Relaxed structures from a DFT study of Ni on Si's site at the Si core of the basal 90° Shockley partial in SiC (P63mc)

They can include metastable forms and reference structures, such as a clean host or a free molecule. Learned potentials proposed many of the starting structures, and made any amorphous part.

The defect in the dipole's cell (C448NiSi447, charge -2), relaxed in r2SCAN:
896
Lattice="19.5527 -20.1928 -1.5565 17.7566 20.1928 1.5522 0 0 12.3107" pbc="T T T"
Si 8.976 -2.387 -0.185
C 8.891 -5.503 -0.064
C 17.571 -17.967 -0.019
Si 19.359 -17.344 -0.012
C 19.45 -15.45 -0.012
Si 15.929 -14.801 -0.013
Si 21.237 -14.824 -0.012
C 15.967 -12.908 -0.012
C 21.281 -12.922 -0.014
Si 14.201 -12.281 -0.014
Si 19.508 -12.289 -0.013
Si 24.851 -12.308 -0.019
C 14.204 -10.403 -0.014
C 19.52 -10.396 -0.012
C 24.865 -10.399 -0.014
Si 12.428 -9.794 -0.016
Si 17.741 -9.767 -0.013
Si 23.085 -9.752 -0.012
Si 28.433 -9.759 -0.014
C 12.413 -7.917 -0.02
C 17.722 -7.873 -0.011
C 23.079 -7.844 -0.009
C 28.444 -7.836 -0.007
Si 8.884 -7.354 -0.036
Si 14.173 -7.285 -0.013
Si 19.493 -7.239 -0.01
Si 24.863 -7.19 -0.008
Si 30.237 -7.209 -0.011
C 14.132 -5.406 -0.009
C 19.44 -5.35 -0.007
C 24.837 -5.284 -0.004
C 30.269 -5.306 -0.009
Si 10.646 -4.888 -0.02
Si 5.409 -4.812 -0.022
Si 15.878 -4.749 -0.007
Si 21.209 -4.701 -0.009
Si 32.082 -4.693 -0.007
Si 26.634 -4.599 0.025
C 10.655 -3.056 -0.009
C 5.492 -2.925 -0.019
C 15.777 -2.857 0.001
C 21.092 -2.808 -0.012
C 32.174 -2.793 -0.01
Si 13.993 -2.255 0.003
Si 3.79 -2.238 0.01
Si 19.277 -2.196 -0.006
Si 24.688 -2.1 0.004
Si 30.378 -2.125 -0.024
C 13.787 -0.367 0.027
C 19.061 -0.312 -0.004
C 36.006 -0.305 -0.008
C 26.597 -2.683 0.067
C 4.055 -0.345 0.071
Si 5.931 0.244 0.122
Si 11.994 0.228 0.071
Si 27.174 0.557 0.444
Si 9.407 0.204 1.202
C 8.073 -3.027 1.362
Si 25.081 0.547 1.436
C 8.967 2.095 1.413
C 20.228 -17.98 1.53
Si 22.034 -17.362 1.535
C 22.116 -15.466 1.528
C 16.803 -15.433 1.525
Si 23.916 -14.85 1.521
Si 18.578 -14.81 1.526
C 13.323 -12.883 1.526
C 18.621 -12.913 1.526
C 23.952 -12.939 1.521
Si 16.852 -12.284 1.525
Si 22.176 -12.294 1.525
C 11.549 -10.409 1.524
C 16.859 -10.399 1.525
C 22.191 -10.394 1.527
C 27.539 -10.41 1.524
Si 9.773 -9.807 1.521
Si 15.083 -9.779 1.525
Si 20.409 -9.76 1.527
Si 25.761 -9.751 1.526
C 9.766 -7.94 1.51
C 15.064 -7.894 1.525
C 20.393 -7.861 1.529
C 25.764 -7.832 1.531
Si 11.531 -7.326 1.524
Si 16.826 -7.257 1.528
Si 22.172 -7.22 1.529
Si 27.552 -7.183 1.536
C 6.257 -5.454 1.515
C 11.511 -5.463 1.528
C 16.776 -5.371 1.531
C 22.124 -5.327 1.531
C 27.562 -5.272 1.548
Si 8.031 -4.877 1.456
Si 13.245 -4.788 1.529
Si 18.532 -4.724 1.532
Si 23.904 -4.665 1.53
Si 29.387 -4.657 1.538
C 2.89 -2.87 1.541
C 13.17 -2.896 1.541
C 18.417 -2.832 1.534
C 23.788 -2.774 1.528
C 29.46 -2.767 1.542
Si 6.373 -2.358 1.526
Si 11.399 -2.312 1.526
Si 16.617 -2.217 1.542
Si 21.955 -2.169 1.529
Si 33.115 -2.175 1.53
C 1.345 -0.317 1.549
C 21.7 -0.288 1.524
C 33.353 -0.283 1.495
Si 19.906 0.329 1.537
Si 35.15 0.333 1.521
Si 29.924 0.384 1.527
C 3.351 2.194 1.55
C 14.383 2.177 1.55
C 19.725 2.222 1.541
Si 5.178 2.797 1.544
Si 10.753 2.757 1.515
Si 16.157 2.82 1.545
Si 21.474 2.865 1.538
Si 31.844 2.885 1.54
C 5.246 4.697 1.535
C 10.687 4.659 1.531
C 16.068 4.711 1.542
C 21.393 4.753 1.544
C 31.915 4.776 1.541
Si 7.054 5.309 1.509
Si 12.47 5.315 1.54
Si 17.84 5.354 1.542
Si 23.147 5.407 1.547
Si 28.42 5.453 1.543
C 7.076 7.229 1.527
C 12.443 7.224 1.541
C 17.797 7.251 1.543
C 23.115 7.29 1.545
C 28.423 7.324 1.54
Si 10.654 7.854 1.539
Si 16.013 7.869 1.543
Si 21.341 7.889 1.543
Si 26.648 7.915 1.544
C 10.658 9.768 1.544
C 16.007 9.763 1.545
C 21.327 9.769 1.542
C 26.644 9.78 1.537
Si 14.229 10.402 1.545
Si 19.558 10.397 1.543
Si 24.868 10.384 1.538
C 14.253 12.306 1.549
C 19.572 12.288 1.545
C 24.866 12.254 1.534
Si 16.039 12.93 1.548
Si 21.347 12.9 1.542
C 21.39 14.782 1.543
Si 27.662 -2.089 1.596
C 11.157 -0.421 1.592
C 16.396 -0.331 1.558
Si 3.149 0.302 1.566
Si 14.576 0.284 1.583
C 30.077 2.283 1.556
C 24.896 2.405 1.557
Si 26.653 3.001 1.602
C 26.655 4.861 1.576
C 16.097 14.823 1.551
Si 17.89 15.451 1.55
C 18.005 17.346 1.556
Si 16.252 17.994 1.552
C 6.746 -0.522 1.759
C 28.172 -0.244 1.775
C 8.278 -0.527 2.471
Si 8.81 -2.358 2.905
Si 8.884 -7.34 3.044
C 8.88 -5.478 3.019
Si 10.62 -4.832 3.049
Si 24.684 -2.11 3.044
C 24.377 -0.233 3.012
C 30.821 -0.248 3.021
Si 7.94 2.719 2.972
C 7.953 4.641 3.026
C 17.575 -17.965 3.064
Si 19.36 -17.342 3.068
C 19.45 -15.448 3.066
Si 15.943 -14.785 3.066
Si 21.236 -14.822 3.065
C 15.975 -12.897 3.066
C 21.28 -12.92 3.064
Si 14.204 -12.281 3.067
Si 19.508 -12.288 3.065
Si 24.853 -12.31 3.058
C 14.206 -10.404 3.065
C 19.52 -10.396 3.066
C 24.867 -10.399 3.064
Si 12.431 -9.797 3.063
Si 17.741 -9.768 3.066
Si 23.085 -9.753 3.066
Si 28.433 -9.758 3.066
C 12.419 -7.926 3.058
C 17.721 -7.874 3.067
C 23.078 -7.844 3.069
C 28.444 -7.834 3.076
Si 14.175 -7.286 3.062
Si 19.492 -7.24 3.068
Si 24.862 -7.193 3.069
Si 30.236 -7.204 3.08
C 14.136 -5.407 3.064
C 19.439 -5.351 3.071
C 24.835 -5.288 3.07
C 30.266 -5.292 3.091
Si 5.409 -4.817 3.065
Si 15.878 -4.747 3.071
Si 21.207 -4.703 3.07
Si 32.087 -4.695 3.079
Si 26.627 -4.612 3.074
C 5.497 -2.939 3.073
C 10.577 -2.936 3.056
C 15.774 -2.853 3.078
C 21.087 -2.812 3.07
C 32.186 -2.804 3.083
C 26.572 -2.686 3.074
Si 3.784 -2.247 3.08
Si 13.985 -2.249 3.085
Si 19.274 -2.197 3.074
Si 30.409 -2.108 3.078
C 13.703 -0.366 3.14
C 3.972 -0.349 3.11
C 19.052 -0.313 3.073
C 36.004 -0.302 3.07
Si 5.764 0.241 3.146
Si 0.5 0.321 3.091
Si 17.255 0.311 3.086
Si 22.551 0.361 3.052
Si 32.56 0.357 3.054
C 6.066 2.131 3.067
C 11.663 2.119 3.086
C 17.071 2.204 3.082
C 22.346 2.251 3.083
C 32.708 2.254 3.073
C 27.522 2.382 3.146
Si 13.456 2.781 3.09
Si 18.829 2.842 3.078
Si 24.064 2.938 3.101
Si 34.477 2.867 3.074
Si 29.271 2.994 3.089
C 13.377 4.679 3.081
C 18.739 4.731 3.08
C 24.022 4.813 3.1
C 29.295 4.853 3.079
Si 9.758 5.279 3.065
Si 15.159 5.334 3.082
Si 20.501 5.374 3.081
Si 31.063 5.431 3.08
Si 25.777 5.453 3.104
C 9.757 7.206 3.076
C 15.122 7.237 3.082
C 20.461 7.265 3.081
C 25.764 7.322 3.088
Si 7.977 7.865 3.07
Si 13.333 7.859 3.082
Si 18.683 7.878 3.081
Si 23.991 7.907 3.084
Si 29.306 7.915 3.079
C 13.333 9.764 3.085
C 18.671 9.766 3.082
C 23.981 9.776 3.078
Si 11.553 10.418 3.085
Si 16.898 10.399 3.083
Si 22.21 10.393 3.08
C 11.571 12.336 3.091
C 16.919 12.297 3.086
C 22.216 12.274 3.08
Si 18.699 12.919 3.085
Si 23.991 12.869 3.073
Si 13.367 12.95 3.088
C 13.416 14.847 3.09
C 18.754 14.808 3.087
Si 20.538 15.428 3.085
Si 15.221 15.467 3.09
C 15.332 17.364 3.091
Si 18.91 17.98 3.094
Si 11.824 0.219 3.187
Si 27.875 0.566 3.457
Si 8.34 0.213 4.293
C 8.059 -3.006 4.496
Si 29.976 0.538 4.493
C 8.795 2.081 4.503
C 20.226 -17.978 4.608
Si 22.031 -17.359 4.611
C 22.116 -15.464 4.603
C 16.802 -15.434 4.604
Si 18.577 -14.811 4.606
Si 23.915 -14.849 4.597
C 13.321 -12.889 4.604
C 18.621 -12.913 4.605
C 23.951 -12.938 4.597
Si 16.853 -12.284 4.606
Si 22.176 -12.294 4.602
C 11.549 -10.41 4.601
C 16.859 -10.398 4.606
C 22.19 -10.395 4.605
C 27.538 -10.411 4.601
Si 9.773 -9.809 4.597
Si 15.083 -9.777 4.604
Si 20.409 -9.76 4.606
Si 25.76 -9.75 4.604
C 9.767 -7.943 4.583
C 15.064 -7.891 4.603
C 20.394 -7.86 4.607
C 25.762 -7.83 4.609
Si 11.53 -7.324 4.588
Si 16.826 -7.257 4.606
Si 22.173 -7.219 4.608
Si 27.547 -7.172 4.614
C 6.258 -5.46 4.597
C 11.51 -5.458 4.582
C 16.775 -5.371 4.609
C 22.128 -5.324 4.609
C 27.537 -5.246 4.625
Si 8.022 -4.868 4.556
Si 13.251 -4.799 4.603
Si 18.532 -4.724 4.61
Si 23.91 -4.662 4.609
Si 29.34 -4.595 4.617
C 2.892 -2.864 4.621
C 13.185 -2.918 4.613
C 18.417 -2.832 4.614
C 23.81 -2.763 4.601
C 29.338 -2.625 4.615
Si 11.418 -2.365 4.626
Si 6.377 -2.299 4.609
Si 16.619 -2.217 4.618
Si 21.959 -2.168 4.605
Si 33.128 -2.173 4.613
C 1.358 -0.316 4.641
C 16.411 -0.331 4.625
C 21.692 -0.289 4.588
C 33.379 -0.284 4.601
Si 14.602 0.286 4.641
Si 19.899 0.328 4.606
Si 35.16 0.335 4.614
Si 25.106 0.394 4.598
C 3.364 2.189 4.634
C 14.399 2.179 4.624
C 19.717 2.222 4.618
C 24.947 2.296 4.627
C 30.141 2.395 4.616
Si 10.684 2.684 4.599
Si 5.198 2.783 4.628
Si 16.165 2.823 4.622
Si 21.462 2.866 4.618
Si 31.886 2.933 4.617
C 10.654 4.618 4.611
C 5.253 4.687 4.615
C 16.072 4.713 4.62
C 21.388 4.755 4.62
C 26.653 4.848 4.64
C 31.938 4.81 4.616
Si 7.061 5.295 4.588
Si 12.453 5.295 4.617
Si 17.843 5.356 4.62
Si 23.138 5.422 4.626
Si 28.419 5.447 4.628
C 7.079 7.221 4.605
C 12.435 7.213 4.619
C 17.799 7.252 4.621
C 23.11 7.299 4.622
C 28.422 7.32 4.62
Si 10.652 7.854 4.616
Si 16.015 7.87 4.621
Si 21.338 7.892 4.621
Si 26.648 7.918 4.623
C 10.657 9.769 4.621
C 16.007 9.764 4.622
C 21.325 9.771 4.62
C 26.643 9.781 4.613
Si 14.23 10.404 4.623
Si 19.556 10.398 4.621
Si 24.868 10.387 4.616
C 14.253 12.308 4.626
C 19.571 12.288 4.623
C 24.867 12.259 4.611
Si 16.04 12.931 4.625
Si 21.346 12.899 4.62
C 16.098 14.823 4.627
C 21.389 14.781 4.622
Si 17.891 15.452 4.627
C 18.007 17.349 4.633
Si 16.253 17.995 4.631
Si 27.368 -2.049 4.675
C 6.594 -0.402 4.688
Si 3.175 0.298 4.667
Si 26.663 2.982 4.669
C 11.027 -0.535 4.836
C 26.857 -0.223 4.764
C 9.485 -0.555 5.512
Si 8.976 -2.387 5.97
C 17.571 -17.967 6.143
Si 19.359 -17.344 6.147
C 19.45 -15.45 6.145
Si 15.928 -14.801 6.142
Si 21.237 -14.824 6.144
C 15.968 -12.907 6.142
C 21.281 -12.922 6.143
Si 14.2 -12.282 6.144
Si 19.508 -12.289 6.144
Si 24.851 -12.308 6.136
C 14.204 -10.403 6.142
C 19.52 -10.396 6.144
C 24.865 -10.398 6.142
Si 12.428 -9.794 6.14
Si 17.741 -9.767 6.145
Si 23.084 -9.753 6.144
Si 28.432 -9.757 6.141
C 12.413 -7.917 6.135
C 17.722 -7.873 6.145
C 23.077 -7.845 6.147
C 28.443 -7.832 6.149
Si 8.884 -7.354 6.12
Si 14.173 -7.285 6.143
Si 19.493 -7.239 6.146
Si 24.86 -7.193 6.149
Si 30.235 -7.202 6.141
C 8.891 -5.503 6.092
C 14.133 -5.406 6.146
C 19.44 -5.35 6.149
C 30.264 -5.293 6.138
Si 10.646 -4.888 6.136
Si 5.409 -4.812 6.134
Si 15.879 -4.749 6.149
Si 21.209 -4.701 6.149
Si 32.08 -4.686 6.147
C 10.655 -3.056 6.146
C 5.491 -2.925 6.137
C 21.092 -2.808 6.149
C 32.169 -2.787 6.139
Si 30.372 -2.088 6.144
C 24.244 -0.255 6.118
C 30.7 -0.209 6.075
Si 22.505 0.353 6.139
Si 32.504 0.368 6.119
C 11.69 2.12 6.142
C 22.341 2.25 6.15
Si 7.951 2.723 6.091
C 7.956 4.644 6.126
Si 9.758 5.283 6.145
Si 7.977 7.865 6.147
C 24.83 -5.288 6.154
Si 26.621 -4.608 6.186
C 15.778 -2.857 6.157
C 26.557 -2.696 6.235
Si 13.994 -2.255 6.159
Si 3.789 -2.237 6.166
Si 19.276 -2.196 6.153
Si 24.657 -2.11 6.171
C 13.788 -0.367 6.183
C 4.054 -0.345 6.226
C 19.061 -0.311 6.158
C 36.008 -0.303 6.153
Si 11.994 0.228 6.226
Si 0.492 0.322 6.169
Si 17.25 0.31 6.169
C 6.097 2.14 6.184
C 17.069 2.203 6.164
C 32.702 2.257 6.152
C 27.502 2.379 6.204
Si 13.468 2.793 6.154
Si 18.829 2.84 6.161
Si 24.065 2.938 6.154
Si 29.258 2.947 6.17
Si 34.473 2.865 6.157
C 13.382 4.686 6.156
C 18.74 4.73 6.16
C 24.021 4.813 6.153
C 29.288 4.827 6.163
Si 15.162 5.337 6.157
Si 20.503 5.373 6.161
Si 31.055 5.421 6.158
Si 25.778 5.452 6.175
C 9.758 7.208 6.153
C 15.123 7.239 6.159
C 20.461 7.264 6.16
C 25.763 7.323 6.16
Si 13.334 7.859 6.157
Si 18.684 7.878 6.16
Si 23.992 7.907 6.16
Si 29.306 7.915 6.159
C 13.334 9.762 6.16
C 18.671 9.766 6.16
C 23.981 9.777 6.156
Si 11.555 10.415 6.161
Si 16.898 10.399 6.161
Si 22.211 10.392 6.158
C 11.576 12.328 6.166
C 16.919 12.297 6.164
C 22.216 12.273 6.158
Si 13.369 12.949 6.167
Si 18.699 12.92 6.162
Si 23.991 12.866 6.152
C 13.421 14.845 6.17
C 18.754 14.81 6.165
Si 20.539 15.431 6.164
Si 15.224 15.466 6.168
C 15.34 17.362 6.17
Si 18.912 17.98 6.175
Si 5.93 0.244 6.277
Si 27.19 0.555 6.481
Si 9.408 0.204 7.357
C 8.073 -3.027 7.517
Si 8.031 -4.877 7.612
C 28.227 -0.305 7.641
Si 25.123 0.554 7.574
C 8.967 2.095 7.568
C 20.226 -17.981 7.688
Si 22.033 -17.363 7.692
C 22.116 -15.467 7.684
C 16.797 -15.437 7.681
Si 23.915 -14.85 7.677
Si 18.573 -14.813 7.682
C 13.323 -12.89 7.681
C 18.619 -12.915 7.682
C 23.952 -12.939 7.677
Si 16.849 -12.288 7.682
Si 22.176 -12.295 7.681
C 11.549 -10.412 7.68
C 16.858 -10.401 7.682
C 22.191 -10.395 7.683
C 27.539 -10.41 7.679
Si 9.773 -9.81 7.677
Si 15.082 -9.78 7.681
Si 20.409 -9.761 7.684
Si 25.761 -9.75 7.681
C 9.766 -7.942 7.665
C 15.064 -7.895 7.68
C 20.393 -7.861 7.685
C 25.763 -7.832 7.686
Si 11.531 -7.327 7.68
Si 16.826 -7.257 7.684
Si 22.172 -7.22 7.686
Si 27.55 -7.178 7.693
C 6.257 -5.454 7.671
C 11.511 -5.464 7.684
C 16.776 -5.371 7.687
C 22.124 -5.328 7.689
C 27.559 -5.267 7.704
Si 13.245 -4.788 7.684
Si 18.532 -4.725 7.688
Si 23.903 -4.665 7.694
Si 29.39 -4.658 7.698
C 2.889 -2.87 7.697
C 13.17 -2.897 7.697
C 18.417 -2.832 7.692
C 23.787 -2.773 7.698
C 29.471 -2.782 7.701
Si 6.373 -2.358 7.681
Si 11.399 -2.312 7.681
Si 16.617 -2.217 7.698
Si 21.956 -2.169 7.693
Si 33.11 -2.174 7.686
Si 27.69 -2.053 7.741
C 11.157 -0.422 7.747
C 1.344 -0.317 7.707
C 16.396 -0.331 7.716
C 21.707 -0.288 7.697
C 33.351 -0.282 7.666
Si 3.148 0.302 7.723
Si 14.576 0.284 7.739
Si 19.91 0.329 7.701
Si 35.147 0.334 7.685
Si 29.886 0.391 7.66
C 3.35 2.194 7.706
C 14.383 2.177 7.706
C 19.728 2.222 7.699
C 30.079 2.286 7.692
C 24.901 2.401 7.696
Si 5.178 2.797 7.7
Si 10.753 2.757 7.671
Si 16.158 2.82 7.702
Si 21.478 2.865 7.698
Si 31.835 2.886 7.691
C 5.246 4.697 7.691
C 10.687 4.659 7.686
C 16.068 4.712 7.698
C 21.395 4.753 7.7
C 31.916 4.778 7.694
C 26.65 4.868 7.709
Si 7.054 5.309 7.664
Si 12.47 5.315 7.695
Si 17.84 5.354 7.698
Si 23.151 5.406 7.704
Si 28.417 5.446 7.705
C 7.076 7.229 7.683
C 12.443 7.225 7.697
C 17.797 7.251 7.699
C 23.116 7.289 7.7
C 28.424 7.322 7.696
Si 10.654 7.855 7.694
Si 16.013 7.869 7.699
Si 21.343 7.888 7.699
Si 26.649 7.911 7.701
C 10.657 9.77 7.698
C 16.007 9.764 7.7
C 21.328 9.768 7.697
C 26.643 9.778 7.692
Si 14.229 10.402 7.7
Si 19.558 10.397 7.699
Si 24.868 10.383 7.694
C 14.253 12.306 7.704
C 19.572 12.288 7.7
C 24.866 12.253 7.69
Si 16.039 12.93 7.703
Si 21.347 12.9 7.698
C 16.097 14.823 7.706
C 21.39 14.782 7.699
Si 17.89 15.451 7.706
C 18.006 17.346 7.711
Si 16.253 17.994 7.709
Si 26.666 2.994 7.764
C 6.746 -0.522 7.914
C 8.278 -0.527 8.627
Si 8.81 -2.358 9.06
Si 7.94 2.719 9.127
C 17.563 -17.968 9.219
Si 19.353 -17.345 9.223
C 19.446 -15.451 9.221
Si 15.928 -14.8 9.22
Si 21.234 -14.824 9.221
C 15.969 -12.908 9.221
C 21.279 -12.921 9.22
Si 14.201 -12.286 9.22
Si 19.506 -12.29 9.221
Si 24.853 -12.31 9.214
C 14.205 -10.408 9.22
C 19.519 -10.397 9.222
C 24.867 -10.4 9.22
Si 12.43 -9.799 9.218
Si 17.74 -9.769 9.221
Si 23.085 -9.753 9.222
Si 28.432 -9.758 9.221
C 12.419 -7.927 9.214
C 17.721 -7.875 9.223
C 23.079 -7.844 9.224
C 28.444 -7.835 9.231
Si 8.884 -7.341 9.199
Si 14.175 -7.286 9.218
Si 19.492 -7.24 9.224
Si 24.864 -7.19 9.225
Si 30.237 -7.208 9.235
C 8.88 -5.479 9.175
C 14.135 -5.407 9.219
C 19.439 -5.351 9.227
C 24.84 -5.285 9.227
C 30.269 -5.307 9.246
Si 5.409 -4.817 9.22
Si 10.62 -4.833 9.204
Si 15.878 -4.747 9.226
Si 21.207 -4.703 9.227
Si 32.084 -4.695 9.232
Si 26.635 -4.591 9.238
C 5.497 -2.939 9.228
C 10.577 -2.937 9.211
C 15.773 -2.853 9.234
C 21.088 -2.813 9.229
C 32.183 -2.804 9.234
C 26.591 -2.666 9.228
Si 3.784 -2.247 9.236
Si 13.984 -2.249 9.241
Si 19.275 -2.198 9.232
Si 24.719 -2.103 9.207
Si 30.392 -2.116 9.235
C 19.054 -0.314 9.231
C 30.764 -0.254 9.177
C 35.998 -0.303 9.232
C 24.452 -0.221 9.177
Si 0.497 0.32 9.249
Si 17.256 0.311 9.243
Si 22.593 0.364 9.215
Si 32.518 0.357 9.211
C 6.067 2.131 9.222
C 11.663 2.119 9.242
C 17.073 2.204 9.238
C 32.688 2.249 9.229
C 22.36 2.252 9.238
Si 13.455 2.781 9.245
Si 18.832 2.843 9.235
Si 29.203 2.932 9.225
Si 34.462 2.863 9.232
C 7.953 4.641 9.181
C 13.377 4.68 9.236
C 18.741 4.731 9.236
C 29.293 4.828 9.234
Si 9.758 5.279 9.221
Si 15.158 5.334 9.238
Si 20.504 5.374 9.237
Si 31.048 5.417 9.233
C 9.757 7.206 9.231
C 15.122 7.237 9.238
C 20.462 7.265 9.237
C 25.768 7.315 9.244
Si 7.977 7.865 9.225
Si 13.333 7.86 9.238
Si 18.684 7.878 9.237
Si 23.996 7.903 9.239
Si 29.307 7.91 9.235
C 13.332 9.764 9.239
C 18.671 9.766 9.237
C 23.983 9.774 9.234
Si 11.553 10.419 9.238
Si 16.898 10.399 9.239
Si 22.212 10.391 9.236
C 11.571 12.337 9.242
C 16.919 12.297 9.241
C 22.217 12.273 9.235
Si 18.699 12.919 9.24
Si 23.991 12.868 9.228
Si 13.365 12.952 9.241
C 13.414 14.848 9.243
C 18.754 14.808 9.243
Si 20.538 15.428 9.24
Si 15.219 15.468 9.244
C 15.33 17.365 9.245
C 13.702 -0.366 9.296
C 3.972 -0.349 9.265
Si 5.765 0.241 9.301
Si 11.824 0.219 9.342
C 27.484 2.393 9.256
Si 24.084 2.935 9.253
C 24.029 4.811 9.252
Si 25.79 5.439 9.259
Si 18.909 17.98 9.251
Ni 27.872 0.35 9.545
Si 8.34 0.213 10.449
Si 29.814 0.466 10.622
C 9.767 -7.944 10.738
Si 11.53 -7.325 10.743
C 11.509 -5.458 10.737
Si 8.022 -4.868 10.711
C 8.059 -3.006 10.651
C 21.71 -0.289 10.739
C 8.795 2.081 10.658
Si 7.061 5.295 10.743
C 20.225 -17.979 10.76
Si 22.03 -17.36 10.765
C 22.115 -15.465 10.758
C 16.794 -15.44 10.759
Si 18.572 -14.814 10.76
Si 23.915 -14.849 10.752
C 13.319 -12.895 10.76
C 18.618 -12.916 10.76
C 23.951 -12.939 10.752
Si 16.849 -12.288 10.759
Si 22.175 -12.294 10.757
C 11.549 -10.412 10.757
C 16.858 -10.401 10.76
C 22.191 -10.394 10.76
C 27.539 -10.412 10.756
Si 9.773 -9.81 10.752
Si 15.082 -9.779 10.758
Si 20.409 -9.76 10.76
Si 25.761 -9.749 10.759
C 15.064 -7.892 10.758
C 20.396 -7.859 10.762
C 25.763 -7.831 10.764
Si 16.826 -7.257 10.761
Si 22.175 -7.217 10.763
Si 27.548 -7.171 10.769
C 6.258 -5.461 10.752
C 16.775 -5.371 10.764
C 22.132 -5.322 10.765
C 27.544 -5.249 10.781
Si 13.251 -4.799 10.758
Si 18.531 -4.725 10.766
Si 23.916 -4.657 10.763
Si 29.351 -4.612 10.774
C 2.892 -2.864 10.777
C 13.184 -2.918 10.768
C 18.415 -2.833 10.769
C 23.824 -2.758 10.756
C 29.375 -2.681 10.776
Si 11.418 -2.365 10.781
Si 6.377 -2.299 10.764
Si 16.618 -2.217 10.773
Si 21.971 -2.167 10.761
Si 33.12 -2.178 10.763
Si 27.465 -1.958 10.785
C 6.595 -0.402 10.843
C 1.359 -0.317 10.796
C 16.409 -0.331 10.779
C 33.346 -0.286 10.759
Si 3.176 0.298 10.822
Si 14.601 0.286 10.796
Si 19.91 0.328 10.759
Si 35.142 0.333 10.77
Si 25.218 0.43 10.764
C 3.365 2.188 10.789
C 14.399 2.179 10.779
C 19.724 2.222 10.772
C 24.955 2.308 10.788
C 30.076 2.329 10.769
Si 10.684 2.684 10.754
Si 5.198 2.782 10.783
Si 16.165 2.823 10.776
Si 21.472 2.865 10.772
Si 26.692 2.941 10.785
Si 31.834 2.898 10.765
C 10.654 4.618 10.766
C 5.253 4.687 10.771
C 16.072 4.713 10.775
C 21.393 4.754 10.775
C 26.659 4.834 10.807
C 31.918 4.784 10.771
Si 12.453 5.295 10.772
Si 17.843 5.356 10.775
Si 23.145 5.419 10.779
Si 28.42 5.431 10.776
C 7.079 7.221 10.76
C 12.435 7.213 10.774
C 17.799 7.252 10.776
C 23.112 7.296 10.778
C 28.425 7.312 10.775
Si 10.652 7.855 10.771
Si 16.015 7.87 10.776
Si 21.341 7.891 10.776
Si 26.651 7.909 10.779
C 10.658 9.769 10.775
C 16.007 9.764 10.777
C 21.326 9.77 10.775
C 26.644 9.776 10.77
Si 14.229 10.404 10.777
Si 19.557 10.397 10.776
Si 24.87 10.384 10.771
C 14.252 12.309 10.78
C 19.571 12.288 10.778
C 24.868 12.257 10.766
Si 16.039 12.931 10.78
Si 21.346 12.899 10.775
C 16.096 14.824 10.782
C 21.389 14.78 10.777
Si 17.89 15.452 10.782
C 18.004 17.349 10.788
Si 16.249 17.994 10.786
C 11.027 -0.535 10.992
C 26.974 -0.192 11.1
C 9.485 -0.555 11.668
C 30.617 -0.234 12.23
Si 7.951 2.723 12.246
C 24.275 -0.245 12.258
Si 0.492 0.321 12.321
Si 17.25 0.31 12.321
Si 22.526 0.355 12.282
Si 32.464 0.36 12.272
C 6.097 2.14 12.339
C 11.69 2.12 12.297
C 17.07 2.203 12.318
C 32.677 2.247 12.303
C 22.349 2.251 12.307
Si 13.467 2.793 12.309
Si 18.831 2.84 12.313
Si 24.073 2.941 12.306
Si 29.242 2.93 12.327
Si 34.459 2.859 12.308
C 7.956 4.644 12.281
C 13.382 4.686 12.311
C 18.74 4.73 12.314
C 24.024 4.814 12.313
C 29.287 4.814 12.321
Si 9.758 5.283 12.3
Si 15.161 5.337 12.312
Si 20.504 5.373 12.314
Si 25.785 5.441 12.328
Si 31.05 5.413 12.311
C 9.758 7.209 12.308
C 15.124 7.238 12.314
C 20.461 7.264 12.315
C 25.766 7.316 12.321
Si 7.977 7.865 12.303
Si 13.335 7.858 12.312
Si 18.684 7.878 12.315
Si 23.994 7.904 12.316
Si 29.306 7.913 12.31
C 13.334 9.761 12.315
C 18.671 9.766 12.315
C 23.982 9.774 12.311
Si 11.556 10.413 12.316
Si 16.898 10.399 12.316
Si 22.211 10.391 12.313
C 11.577 12.323 12.322
C 16.918 12.297 12.319
C 22.217 12.272 12.313
Si 13.368 12.948 12.321
Si 18.699 12.919 12.317
Si 23.992 12.866 12.307
C 13.42 14.844 12.325
C 18.754 14.81 12.32
Si 20.538 15.431 12.319
Si 15.222 15.467 12.323
C 15.335 17.363 12.326
Si 18.911 17.98 12.33
C 27.495 2.372 12.402
